Relaxed structures from a DFT study of these cases:
- a regular As-As bond with added 2 H near the interface of Al2O3 on As-terminated In0.5Ga0.5As(001)
- a regular As-As bond near the interface of Al2O3 on As-terminated In0.5Ga0.5As(001)

They can include metastable forms and reference structures, such as a clean host or a free molecule. Learned potentials proposed many of the starting structures, and made any amorphous part.

A periodic cell (Al58As56Ga24H6In24O81), relaxed in r2SCAN:
249
Lattice="11.849 0 0 0 11.7451 0 -0.5169 -0.4714 31.2563" pbc="T T T"
As 0.933 0.739 0.226
As 7.945 2.075 0.238
As 4.136 4.709 0.203
As 8.122 7.742 0.261
As 10.659 4.842 0.403
H 5.245 5.733 0.391
As 0.682 6.509 0.5
As 3.477 9.357 0.635
As 9.607 9.703 0.64
In 11.81 2.76 1.565
In 5.799 8.722 1.558
Ga 2.657 11.472 1.604
Ga 8.526 0.009 1.745
In 5.726 2.944 1.684
Ga 2.632 5.717 1.907
Ga 9.013 5.941 1.861
In 11.7 8.617 1.887
As 4.115 1.306 3.011
As 10.09 1.389 3.107
As 7.396 4.418 3.109
As 4.195 7.193 3.183
As 7.262 10.175 3.21
As 1.427 4.117 3.299
As 1.405 10.137 3.305
As 10.148 7.287 3.513
Ga 8.699 2.834 4.576
In 5.666 11.668 4.642
Ga 2.86 2.726 4.673
In 5.728 5.72 4.691
Ga 2.82 8.644 4.676
In 11.596 11.625 4.666
In 11.732 5.647 4.779
Ga 8.666 8.754 4.765
As 1.433 1.298 6.121
As 7.334 1.365 6.079
As 4.137 10.155 6.144
As 4.183 4.204 6.16
As 10.035 4.229 6.158
As 1.469 7.188 6.167
As 7.305 7.227 6.155
As 10.053 10.182 6.2
Ga 8.683 -0.087 7.597
In 5.777 2.774 7.647
In 11.692 2.78 7.596
Ga 2.812 5.704 7.597
Ga 8.689 5.753 7.601
In 5.738 8.7 7.633
In 11.683 8.663 7.616
Ga 2.768 11.594 7.621
As 4.149 1.309 9.095
As 10.079 1.327 9.059
As 1.426 4.272 9.062
As 7.344 4.293 9.093
As 4.16 7.174 9.057
As 10.06 7.206 9.081
As 1.419 10.137 9.1
As 7.347 10.181 9.076
Ga 2.788 2.811 10.529
Ga 8.74 2.814 10.503
In 11.65 5.712 10.541
Ga 2.806 8.634 10.513
Ga 8.705 8.709 10.546
In 5.756 -0.141 10.585
In 11.656 -0.133 10.561
In 5.715 5.729 10.58
As 1.401 1.384 11.991
As 7.373 1.392 11.983
As 10.095 4.203 12.021
As 1.421 7.186 11.965
As 7.319 7.228 11.999
As 4.191 10.058 11.993
As 10.069 10.16 12.049
As 4.14 4.234 12.064
Ga 2.813 -0.14 13.316
Ga 8.677 5.701 13.373
Ga 8.723 -0.027 13.478
In 5.801 2.788 13.539
Ga 2.712 5.709 13.469
In -0.119 8.675 13.454
In -0.158 2.793 13.591
In 5.78 8.656 13.586
As 4.163 1.222 14.831
As 10.078 7.113 14.774
As 1.42 10.289 14.819
As 7.404 10.266 14.938
As 7.324 4.387 14.994
As 4.036 7.16 14.95
As 10.097 1.347 15.105
As 1.397 4.301 15.089
Ga 8.961 8.788 16.17
Ga 2.822 2.656 16.342
Ga 2.783 8.842 16.263
Ga 8.668 2.907 16.443
In 5.558 5.708 16.518
In 11.504 5.75 16.495
In 5.573 11.454 16.473
In -0.125 -0.185 16.59
As 7.226 7.563 17.466
As 0.734 7.95 17.486
H 8.412 0.32 17.749
H 8.247 6.462 17.724
As 1.933 0.899 17.754
As 7.295 1.348 17.773
As 4.584 3.559 17.756
As 10.671 9.48 17.88
As 4.303 9.705 18.013
H 3.26 10.805 18.245
As 9.98 4.454 18.256
H 1.098 7.72 18.939
Al 2.988 3.959 19.424
O 9.607 -0.25 19.748
O 1.391 4.676 19.758
Al -0.177 3.753 19.875
O 6.838 5.903 19.852
Al 6.917 7.853 19.894
Al 8.603 5.717 19.955
Al 1.548 1.109 20.107
O -0.033 1.977 20.065
O 6.918 9.629 20.115
Al 7.447 1.745 20.199
O 4.526 0.373 20.305
O 8.759 7.484 20.431
Al 10.373 1.05 20.523
O 9.112 2.333 20.537
Al 8.325 10.659 20.502
O 3.801 5.168 20.566
Al 5.626 10.837 20.631
O 2.741 2.517 20.67
O 6.086 2.801 20.72
Al 4.49 1.976 20.786
Al 5.443 5.77 20.9
O 7.128 0.161 20.963
Al 2.116 5.852 21.042
O 5.437 7.546 21.068
O 1.166 -0.122 21.269
O 2.624 7.532 21.405
O 11.112 3.916 21.591
O 8.703 4.967 21.594
O 0.374 6.415 21.596
Al 9.841 8.244 21.674
O -0.314 8.913 21.846
O 9.105 9.865 21.881
Al 9.32 3.346 22.017
Al 4.127 8.342 22.003
O 4.736 10.055 22.017
O 10.491 0.724 22.295
O 6.213 5.149 22.425
Al 1.075 7.87 22.388
Al 0.655 10.419 22.369
O 4.404 2.668 22.513
Al 6.171 3.346 22.471
O 1.964 4.778 22.506
Al 0.164 5.019 22.631
O 7.785 2.566 22.656
Al 2.698 3.214 22.744
Al 7.914 5.914 22.918
O 9.299 7.157 23.003
O 1.937 9.409 23.03
Al 9.732 10.848 23.217
Al 11.4 1.845 23.343
O 1.23 2.42 23.304
Al 4.793 10.986 23.585
O 5.886 0.754 23.746
O 10.094 3.007 23.673
O 4.1 7.728 23.708
O 11.411 10.729 23.823
O 8.468 0.022 24.013
Al 7.47 1.481 24.016
O 3.529 0.52 24.117
O 1.227 7.309 24.088
O 7.088 7.077 24.221
O 6.104 3.16 24.32
O 11.432 5.183 24.321
Al 4.628 1.95 24.434
O 8.304 4.864 24.382
O 6.133 10.014 24.372
O 9.059 9.438 24.531
O 3.21 3.305 24.616
Al 8.811 7.716 24.632
Al 2.58 8.573 24.562
Al 5.391 7.192 24.776
O 3.766 9.973 24.85
Al 9.949 4.302 24.901
O -0.043 1.403 25.022
Al 7.717 10.447 24.964
Al 6.673 4.633 25.109
Al 1.518 2.393 25.21
O 5.112 5.489 25.268
Al 0.815 6.087 25.32
Al -0.136 -0.289 25.403
Al 3.017 -0.293 25.672
O 7.894 1.665 25.808
Al 3.599 4.619 25.807
O 2.475 5.904 25.936
O 1.354 10.74 25.937
O 9.563 6.961 25.971
Al 5.319 9.85 25.993
O 0.972 3.691 26.236
O 2.452 1.305 26.283
O 4.934 1.973 26.261
O 5.326 8.091 26.312
O 2.238 8.438 26.322
O 9.854 3.456 26.446
O 10.31 0.029 26.483
Al 9.526 1.663 26.598
O 7.11 10.251 26.6
Al 6.551 2.329 26.763
O 6.818 4.093 26.754
O 0.298 6.708 26.904
O 4.415 11.116 26.877
Al 10.588 7.543 27.249
O 11.146 9.243 27.266
Al 1.139 9.552 27.343
O 3.507 3.856 27.449
Al 3.497 2.036 27.537
Al 2.145 6.979 27.476
Al 1.101 3.657 27.975
Al 5.208 7.615 28.045
Al 10.622 10.815 27.993
O 3.835 6.524 28.247
Al 9.691 3.704 28.3
Al 6.757 4.845 28.349
Al 7.69 10.013 28.265
O 9.378 1.927 28.369
O 6.896 2.017 28.427
O 6.591 6.58 28.424
O 8.41 8.46 28.374
O 0.463 11.126 28.374
O 1.849 2.131 28.616
Al 4.749 11.217 28.644
O 11.351 4.099 28.683
O 1.682 5.291 28.7
O 1.773 8.441 28.662
O 9.048 11.11 28.725
O 8.465 4.908 28.763
O 10.345 6.752 28.841
O 4.704 9.156 28.776
O 4.451 1.337 28.901
Al 3.616 4.889 28.975
O 6.544 11.168 29.014
Al 8.444 6.855 29.1
Al 7.999 0.803 29.207
O 5.423 4.095 29.214
O 2.972 11.034 29.178
Al 1.55 0.457 29.347
Al -0.087 5.724 29.358
Al 3.061 9.272 29.583
Al 5.668 2.353 29.702
H 9.52 9.429 30.468

A periodic cell (Al58As56Ga24H6In24O81, charge +1, net moment 1 μB), relaxed in r2SCAN:
249
Lattice="11.849 0 0 0 11.7451 0 -0.5169 -0.4714 31.2563" pbc="T T T"
As 0.917 0.722 0.229
As 4.14 4.71 0.222
As 7.957 2.066 0.258
As 8.118 7.741 0.263
As 10.654 4.839 0.413
H 5.252 5.73 0.415
As 0.678 6.504 0.517
As 3.467 9.346 0.644
As 9.604 9.699 0.644
In 11.807 2.753 1.562
In 5.795 8.722 1.555
Ga 2.648 11.464 1.605
In 5.726 2.932 1.692
Ga 8.527 0.001 1.754
Ga 2.628 5.716 1.918
Ga 9.007 5.939 1.864
In 11.694 8.614 1.891
As 4.105 1.299 3.009
As 10.089 1.386 3.11
As 7.392 4.414 3.11
As 4.192 7.194 3.186
As 7.256 10.17 3.211
As 1.42 4.109 3.298
As 1.399 10.133 3.308
As 10.14 7.284 3.515
Ga 8.695 2.83 4.57
In 5.657 11.664 4.635
Ga 2.854 2.721 4.668
In 5.722 5.716 4.684
Ga 2.813 8.641 4.673
In 11.591 11.622 4.662
In 11.724 5.641 4.771
Ga 8.658 8.751 4.76
As 1.426 1.295 6.116
As 7.327 1.361 6.07
As 7.298 7.222 6.149
As 4.128 10.155 6.14
As 4.175 4.202 6.153
As 10.027 4.228 6.153
As 1.46 7.184 6.159
As 10.044 10.181 6.193
Ga 8.673 -0.089 7.582
In 5.771 2.773 7.629
In 11.683 2.776 7.58
Ga 2.805 5.702 7.582
Ga 8.681 5.751 7.587
In 5.728 8.697 7.617
In 11.673 8.659 7.597
Ga 2.759 11.593 7.61
As 10.068 1.326 9.046
As 1.419 4.269 9.047
As 4.151 7.173 9.045
As 4.14 1.314 9.081
As 7.334 4.291 9.081
As 10.049 7.207 9.068
As 1.408 10.132 9.086
As 7.336 10.177 9.061
In 11.643 -0.14 10.534
Ga 2.783 2.817 10.509
Ga 8.728 2.812 10.48
In 11.64 5.708 10.509
Ga 2.794 8.632 10.489
Ga 8.689 8.705 10.524
In 5.744 -0.141 10.554
In 5.708 5.73 10.559
As 1.408 7.18 11.942
As 1.39 1.383 11.961
As 7.354 1.391 11.964
As 10.081 4.207 11.995
As 7.308 7.227 11.989
As 4.181 10.059 11.969
As 10.05 10.16 12.028
As 4.13 4.244 12.054
Ga 2.8 -0.137 13.271
Ga 8.696 -0.035 13.444
Ga 2.708 5.727 13.449
Ga 8.669 5.697 13.351
In -0.155 8.651 13.411
In -0.167 2.797 13.542
In 5.8 2.806 13.512
In 5.764 8.662 13.559
As 4.176 1.199 14.792
As 10.069 7.097 14.768
As 1.419 10.256 14.759
As 4.022 7.185 14.941
As 7.402 10.252 14.924
As 7.329 4.385 14.981
As 10.064 1.37 15.055
As 1.378 4.302 15.052
Ga 2.879 2.701 16.235
Ga 8.936 8.756 16.163
Ga 2.761 8.857 16.251
In -0.248 11.451 16.425
In 5.619 11.488 16.447
Ga 8.665 2.918 16.454
In 5.55 5.713 16.468
In 11.502 5.744 16.49
As 7.188 7.566 17.466
As 0.725 7.947 17.475
As 1.659 1.054 17.639
As 4.583 3.584 17.707
H 8.197 6.456 17.733
H 8.426 0.339 17.767
As 7.306 1.364 17.795
As 10.651 9.463 17.872
As 4.176 9.891 17.995
H 3.129 11.004 18.151
As 9.994 4.458 18.265
H 1.089 7.734 18.93
Al 3.024 3.98 19.409
O 9.625 -0.242 19.752
O 1.414 4.674 19.757
Al -0.152 3.757 19.889
O 6.855 5.907 19.863
Al 6.932 7.855 19.907
O 0.006 1.968 20.011
Al 8.62 5.718 19.973
Al 1.589 1.084 20.088
O 6.924 9.636 20.104
Al 7.455 1.753 20.234
O 4.527 0.353 20.315
O 8.773 7.491 20.428
Al 10.399 1.059 20.519
O 9.13 2.338 20.544
O 2.78 2.465 20.473
Al 8.339 10.663 20.499
O 3.818 5.169 20.562
O 6.066 2.785 20.734
Al 5.642 10.836 20.656
Al 4.473 1.955 20.809
Al 5.455 5.777 20.906
O 7.141 0.159 20.974
Al 2.13 5.847 21.045
O 5.441 7.554 21.063
O 1.196 -0.144 21.235
O 2.635 7.526 21.404
O 11.146 3.885 21.609
O 8.727 4.969 21.608
O 0.383 6.406 21.597
Al 9.854 8.244 21.679
O -0.299 8.911 21.835
O 9.118 9.867 21.876
Al 9.33 3.342 22.034
Al 4.132 8.343 22.016
O 4.753 10.052 22.034
O 10.534 0.747 22.29
O 6.219 5.148 22.425
Al 1.087 7.869 22.385
Al 0.67 10.417 22.36
O 4.351 2.692 22.505
Al 6.154 3.347 22.48
O 1.981 4.797 22.526
Al 0.172 5.022 22.647
O 7.781 2.571 22.651
Al 2.723 3.291 22.93
Al 7.921 5.912 22.934
O 9.309 7.158 23.006
O 1.956 9.41 23.021
Al 9.742 10.842 23.221
Al 11.415 1.867 23.362
O 1.252 2.443 23.357
Al 4.801 10.988 23.602
O 5.889 0.77 23.728
O 10.096 3.015 23.691
O 4.11 7.723 23.715
O 11.424 10.723 23.812
O 8.482 0.03 24.006
Al 7.48 1.484 24.015
O 3.542 0.523 24.148
O 1.231 7.321 24.087
O 7.097 7.09 24.215
O 6.09 3.164 24.319
O 11.444 5.184 24.336
O 8.301 4.862 24.397
O 6.149 10.038 24.388
Al 4.647 1.936 24.482
O 9.073 9.446 24.527
Al 8.82 7.723 24.634
Al 2.588 8.578 24.57
O 3.241 3.316 24.691
Al 5.404 7.196 24.787
Al 9.951 4.313 24.926
O 3.779 9.969 24.859
O -0.044 1.382 25.031
Al 7.737 10.459 24.978
Al 6.675 4.62 25.132
Al 1.499 2.363 25.279
O 5.125 5.496 25.293
Al 0.808 6.121 25.33
Al -0.139 -0.313 25.406
Al 3.028 -0.307 25.697
O 7.897 1.661 25.81
Al 3.62 4.64 25.869
O 2.459 5.891 25.949
O 1.36 10.727 25.932
O 9.577 6.957 25.965
Al 5.34 9.851 26.009
O 2.465 1.287 26.32
O 4.953 1.957 26.29
O 0.961 3.657 26.288
O 5.342 8.093 26.321
O 2.246 8.427 26.328
O 10.307 0.018 26.486
O 9.854 3.454 26.462
Al 9.533 1.658 26.608
O 7.133 10.249 26.611
Al 6.567 2.313 26.796
O 6.818 4.078 26.773
O 0.293 6.72 26.917
O 4.428 11.104 26.895
Al 10.574 7.549 27.267
O 11.15 9.245 27.269
Al 1.144 9.543 27.349
O 3.523 3.85 27.485
Al 2.14 6.971 27.495
Al 3.505 2.029 27.575
Al 1.101 3.647 28.02
Al 10.634 10.816 28.004
Al 5.212 7.609 28.055
O 3.842 6.511 28.246
Al 9.696 3.694 28.322
Al 7.711 9.999 28.276
O 9.39 1.915 28.379
Al 6.762 4.839 28.368
O 6.597 6.576 28.433
O 8.439 8.444 28.358
O 0.478 11.124 28.372
O 6.913 2.005 28.455
O 1.866 2.126 28.65
O 11.352 4.091 28.716
O 1.682 5.293 28.717
O 1.777 8.436 28.669
O 9.063 11.098 28.743
Al 4.763 11.204 28.665
O 8.47 4.901 28.775
O 4.708 9.146 28.791
O 4.469 1.325 28.926
O 10.348 6.745 28.855
Al 3.625 4.887 29.008
O 6.559 11.149 29.028
Al 8.45 6.847 29.112
Al 8.012 0.786 29.231
O 5.436 4.087 29.24
O 2.982 11.028 29.192
Al 1.558 0.446 29.366
Al -0.088 5.722 29.38
Al 3.063 9.266 29.595
Al 5.682 2.345 29.729
H 9.52 9.427 30.474

A periodic cell (Al58As56Ga24H6In24O81, charge +2), relaxed in r2SCAN:
249
Lattice="11.849 0 0 0 11.7451 0 -0.5169 -0.4714 31.2563" pbc="T T T"
As 0.902 0.712 0.228
As 4.132 4.702 0.228
As 7.963 2.065 0.289
As 8.107 7.741 0.264
As 10.633 4.813 0.412
H 5.244 5.718 0.439
As 0.657 6.481 0.531
As 3.45 9.33 0.646
As 9.592 9.694 0.657
In 11.789 2.735 1.573
In 5.776 8.714 1.567
Ga 2.628 11.447 1.608
In 5.708 2.916 1.709
Ga 8.517 -0.011 1.776
Ga 2.611 5.697 1.929
Ga 8.988 5.924 1.859
In 11.674 8.595 1.901
As 4.081 1.283 3.015
As 10.077 1.372 3.129
As 7.374 4.403 3.117
As 4.172 7.18 3.195
As 7.238 10.156 3.224
As 1.401 4.091 3.308
As 1.379 10.117 3.311
As 10.114 7.266 3.519
Ga 8.674 2.819 4.577
In 5.632 11.649 4.639
Ga 2.833 2.701 4.678
In 5.7 5.699 4.691
Ga 2.788 8.626 4.677
In 11.573 11.598 4.675
In 11.699 5.624 4.772
Ga 8.634 8.73 4.769
As 1.408 1.271 6.13
As 7.301 1.347 6.074
As 4.098 10.145 6.144
As 4.153 4.184 6.162
As 10.002 4.215 6.162
As 1.431 7.169 6.162
As 7.272 7.204 6.163
As 10.02 10.16 6.204
Ga 8.643 -0.106 7.58
In 5.748 2.755 7.637
In 11.657 2.755 7.575
Ga 2.775 5.685 7.577
Ga 8.655 5.732 7.598
In 11.643 8.635 7.606
In 5.691 8.685 7.612
Ga 2.736 11.572 7.629
As 10.037 1.311 9.043
As 1.389 4.252 9.042
As 4.112 7.162 9.042
As 4.12 1.3 9.103
As 7.311 4.269 9.099
As 10.018 7.187 9.088
As 1.38 10.102 9.103
As 7.296 10.162 9.059
In 11.605 -0.159 10.522
Ga 2.754 2.814 10.506
Ga 8.71 2.788 10.491
In 5.68 5.731 10.543
In 11.607 5.67 10.512
Ga 2.752 8.59 10.507
Ga 8.636 8.688 10.517
In 5.724 -0.159 10.571
As 1.347 1.378 11.94
As 7.348 1.368 11.989
As 10.053 4.183 12.027
As 1.37 7.12 11.975
As 7.268 7.209 12.006
As 4.148 10.028 11.971
As 9.99 10.153 12.011
As 4.092 4.269 12.05
Ga 2.748 -0.156 13.223
Ga 8.629 5.677 13.362
In 11.58 8.584 13.354
Ga 8.686 -0.057 13.481
In 5.794 2.854 13.458
Ga 2.676 5.692 13.515
In -0.18 2.774 13.559
In 5.712 8.634 13.573
As 1.29 10.229 14.636
As 4.163 1.226 14.672
As 10.008 7.062 14.805
As 7.384 10.205 14.943
As 7.307 4.364 15.016
As 3.981 7.172 15.023
As 10.083 1.35 15.114
As 1.387 4.193 15.144
Ga 2.6 8.898 16.164
In 5.58 -0.196 16.329
Ga 2.877 2.494 16.286
Ga 8.863 8.669 16.251
In -0.244 11.369 16.429
Ga 8.664 2.901 16.474
In 5.541 5.657 16.525
In 11.499 5.708 16.471
H 5.881 8.829 17.113
As 6.867 7.747 17.487
As 0.669 7.925 17.476
H 8.402 0.274 17.724
As 1.976 0.538 17.698
As 7.303 1.317 17.789
As 4.57 3.479 17.758
As 3.653 10.443 17.818
As 10.597 9.424 17.903
As 9.943 4.517 18.263
H 1.103 7.727 18.914
Al 2.982 4.023 19.366
H 4.103 0.015 19.538
O 9.66 -0.17 19.725
O 1.393 4.714 19.743
O 0.009 2.01 19.881
Al -0.183 3.808 19.869
O 6.875 5.942 19.865
Al 6.944 7.874 19.919
Al 1.535 1.083 20.034
Al 8.632 5.734 20.006
O 6.961 9.677 20.128
O 4.689 0.411 20.244
Al 7.533 1.769 20.208
O 2.761 2.439 20.351
O 8.78 7.52 20.417
Al 10.437 1.114 20.516
O 3.818 5.203 20.513
Al 8.424 10.686 20.474
Al 4.501 2.149 20.638
O 9.168 2.387 20.551
O 6.154 2.794 20.71
Al 5.814 10.862 20.822
Al 5.456 5.817 20.897
O 7.232 0.195 21.03
Al 2.133 5.874 21.038
O 5.44 7.603 21.067
O 1.186 -0.091 21.25
O 2.647 7.55 21.4
O 11.176 3.881 21.61
O 8.752 4.994 21.633
O 0.393 6.422 21.609
Al 9.881 8.257 21.673
O -0.275 8.932 21.834
O 9.162 9.893 21.862
Al 4.124 8.38 22.033
O 4.76 10.125 22.047
Al 9.35 3.364 22.061
O 10.564 0.806 22.282
O 4.349 2.767 22.372
O 6.225 5.17 22.404
Al 1.102 7.891 22.387
Al 0.683 10.444 22.364
Al 6.166 3.362 22.469
O 2.009 4.818 22.511
O 7.802 2.605 22.672
Al 0.196 5.026 22.654
Al 7.922 5.935 22.949
Al 2.759 3.326 22.955
O 9.318 7.186 22.999
O 1.992 9.441 23.003
Al 9.748 10.848 23.239
Al 11.438 1.906 23.374
O 1.276 2.492 23.378
O 5.89 0.81 23.702
O 10.12 3.056 23.712
O 4.128 7.761 23.722
Al 4.8 11.029 23.653
O 11.434 10.747 23.81
O 8.492 0.055 24.005
Al 7.491 1.509 24.023
O 1.246 7.364 24.09
O 3.556 0.562 24.174
O 7.107 7.133 24.201
O 6.075 3.188 24.304
O -0.385 5.214 24.34
O 8.299 4.888 24.413
O 6.161 10.089 24.407
Al 4.671 1.954 24.541
O 9.081 9.475 24.517
Al 8.834 7.749 24.631
Al 2.599 8.611 24.583
O 3.301 3.335 24.689
Al 5.42 7.219 24.796
Al 9.964 4.355 24.949
O 3.789 10.001 24.87
O -0.019 1.395 25.031
Al 7.755 10.491 25.001
Al 6.68 4.62 25.15
Al 1.51 2.375 25.296
O 5.144 5.521 25.3
Al 0.819 6.162 25.332
Al -0.13 -0.296 25.413
Al 3.036 -0.284 25.728
O 7.899 1.678 25.82
Al 3.636 4.667 25.885
O 2.47 5.914 25.943
O 1.373 10.743 25.929
O 9.598 6.979 25.953
Al 5.36 9.873 26.036
O 2.487 1.314 26.338
O 4.981 1.964 26.323
O 0.985 3.674 26.297
O 5.356 8.116 26.327
O 2.263 8.449 26.336
O 10.313 0.042 26.487
O 9.862 3.478 26.476
Al 9.54 1.684 26.625
O 7.152 10.263 26.626
Al 6.589 2.32 26.841
O 6.822 4.083 26.789
O 0.302 6.752 26.915
O 4.441 11.124 26.911
Al 10.577 7.574 27.275
O 11.158 9.271 27.267
Al 1.152 9.562 27.358
O 3.54 3.87 27.494
Al 2.148 6.989 27.507
Al 3.515 2.051 27.61
Al 1.114 3.669 28.032
Al 10.648 10.84 28.013
Al 5.221 7.627 28.064
O 3.852 6.527 28.246
Al 7.731 10.009 28.295
O 9.403 1.931 28.392
Al 9.708 3.711 28.352
Al 6.77 4.859 28.382
O 6.608 6.595 28.431
O 8.465 8.453 28.351
O 0.495 11.148 28.365
O 6.931 2.023 28.497
O 1.88 2.147 28.667
O 11.368 4.11 28.725
O 1.692 5.321 28.718
O 1.783 8.454 28.674
Al 4.775 11.22 28.688
O 8.479 4.922 28.78
O 4.715 9.164 28.797
O 9.079 11.114 28.756
O 4.486 1.342 28.948
O 10.362 6.759 28.858
Al 3.639 4.908 29.023
O 6.574 11.157 29.041
Al 8.463 6.862 29.123
O 2.993 11.046 29.206
Al 8.027 0.795 29.266
O 5.447 4.107 29.255
Al 1.566 0.462 29.384
Al -0.076 5.74 29.392
Al 3.069 9.28 29.606
Al 5.69 2.367 29.767
H 9.512 9.432 30.489
